Relaxed structures: Im-3m Cr(110) on Pm-3m LiTl(110)

4 cells of Cr(110) on 3 of LiTl(110), with [001] along [1-11]; the film is strained by +0.7% and +0.7% in the plane and −0.7% along its normal. The learned potential PET-MAD placed the film on the substrate, for up to three pairs of terminations. DFT then relaxed up to 6 Å on each side of the interface, with the rest of the substrate held and the rest of the film rigid, and the same atoms of each slab alone.

The interface (Cr48Li15Tl15), relaxed in r2SCAN+rVV10:
78
Lattice="3.4298 4.8504 0 -6.8595 4.8504 0 0 0 35.84" pbc="T T F"
Li -3.442 4.851 6.697
Li -0.012 4.852 6.697
Li 3.418 4.852 6.697
Tl -1.726 2.427 6.807
Tl 1.703 2.427 6.807
Tl -1.726 7.277 6.807
Tl -5.153 4.855 9.073
Tl -1.723 4.855 9.073
Tl 1.706 4.855 9.073
Li -0.007 2.429 9.261
Li -3.436 7.279 9.261
Li -0.007 7.279 9.261
Li 0 0 11.561
Tl -1.715 2.425 11.561
Tl 1.715 2.425 11.561
Li -3.43 4.85 11.561
Li 0 4.85 11.561
Tl -1.715 7.276 11.561
Tl 1.685 4.83 13.942
Tl -1.684 4.871 13.941
Li -3.377 2.445 13.973
Li -0.042 2.404 13.975
Tl -5.155 4.82 14.007
Li -3.453 7.257 14.05
Tl 1.547 2.202 16.36
Tl -1.721 2.361 16.363
Li 3.169 4.641 16.356
Li -0.004 4.782 16.363
Li -3.18 4.921 16.35
Tl -1.561 7.369 16.352
Cr -0.004 1.173 18.761
Cr -3.435 3.527 18.757
Cr -0.863 3.574 18.797
Cr 1.705 3.599 18.792
Cr -4.281 5.985 18.778
Cr -1.713 5.953 18.788
Cr 0.857 5.977 18.797
Cr -2.589 8.415 18.778
Cr -5.149 4.775 20.843
Cr -1.72 2.35 20.863
Cr 0.855 2.357 20.86
Cr -2.58 4.766 20.854
Cr -0.004 4.775 20.869
Cr 2.572 4.784 20.856
Cr -3.434 7.2 20.855
Cr -0.864 7.194 20.858
Cr -0.001 1.136 22.94
Cr -3.437 3.563 22.94
Cr -0.863 3.563 22.943
Cr 1.713 3.565 22.941
Cr -4.291 5.986 22.94
Cr -1.721 5.985 22.941
Cr 0.854 5.986 22.943
Cr -2.577 8.414 22.94
Cr -1.719 2.349 25.021
Cr 0.853 2.349 25.021
Cr -5.149 4.775 25.021
Cr -2.577 4.775 25.021
Cr -0.004 4.775 25.021
Cr 2.568 4.775 25.021
Cr -3.434 7.2 25.021
Cr -0.862 7.2 25.021
Cr -0.004 1.137 27.092
Cr -3.434 3.562 27.092
Cr -0.862 3.562 27.092
Cr 1.711 3.562 27.092
Cr -4.291 5.987 27.092
Cr -1.719 5.987 27.092
Cr 0.853 5.987 27.092
Cr -2.577 8.412 27.092
Cr -1.719 2.349 29.164
Cr 0.853 2.349 29.164
Cr -5.149 4.775 29.164
Cr -2.577 4.775 29.164
Cr -0.004 4.775 29.164
Cr 2.568 4.775 29.164
Cr -3.434 7.2 29.164
Cr -0.862 7.2 29.164

The strained slab of Im-3m Cr(110) alone (Cr48), relaxed in r2SCAN+rVV10:
48
Lattice="3.4298 4.8504 0 -6.8595 4.8504 0 0 0 24" pbc="T T F"
Cr -0.004 1.137 6.822
Cr -3.434 3.562 6.822
Cr -0.862 3.563 6.822
Cr 1.711 3.563 6.822
Cr -4.291 5.988 6.822
Cr -1.719 5.988 6.822
Cr 0.853 5.988 6.822
Cr -2.577 8.413 6.822
Cr -1.719 2.35 8.893
Cr 0.853 2.35 8.893
Cr -5.149 4.775 8.893
Cr -2.577 4.775 8.893
Cr -0.004 4.775 8.893
Cr 2.568 4.775 8.893
Cr -3.434 7.2 8.893
Cr -0.862 7.2 8.893
Cr -0.004 1.137 10.964
Cr -3.434 3.562 10.964
Cr -0.862 3.563 10.964
Cr 1.711 3.563 10.964
Cr -4.291 5.988 10.964
Cr -1.719 5.988 10.964
Cr 0.853 5.988 10.964
Cr -2.577 8.413 10.964
Cr -1.719 2.35 13.036
Cr 0.853 2.35 13.036
Cr -5.149 4.775 13.036
Cr -2.577 4.775 13.036
Cr -0.004 4.775 13.036
Cr 2.568 4.775 13.036
Cr -3.434 7.2 13.036
Cr -0.862 7.2 13.036
Cr -0.004 1.137 15.107
Cr -3.434 3.562 15.107
Cr -0.862 3.563 15.107
Cr 1.711 3.563 15.107
Cr -4.291 5.988 15.107
Cr -1.719 5.988 15.107
Cr 0.853 5.988 15.107
Cr -2.577 8.413 15.107
Cr -1.719 2.35 17.178
Cr 0.853 2.35 17.178
Cr -5.149 4.775 17.178
Cr -2.577 4.775 17.178
Cr -0.004 4.775 17.178
Cr 2.568 4.775 17.178
Cr -3.434 7.2 17.178
Cr -0.862 7.2 17.178
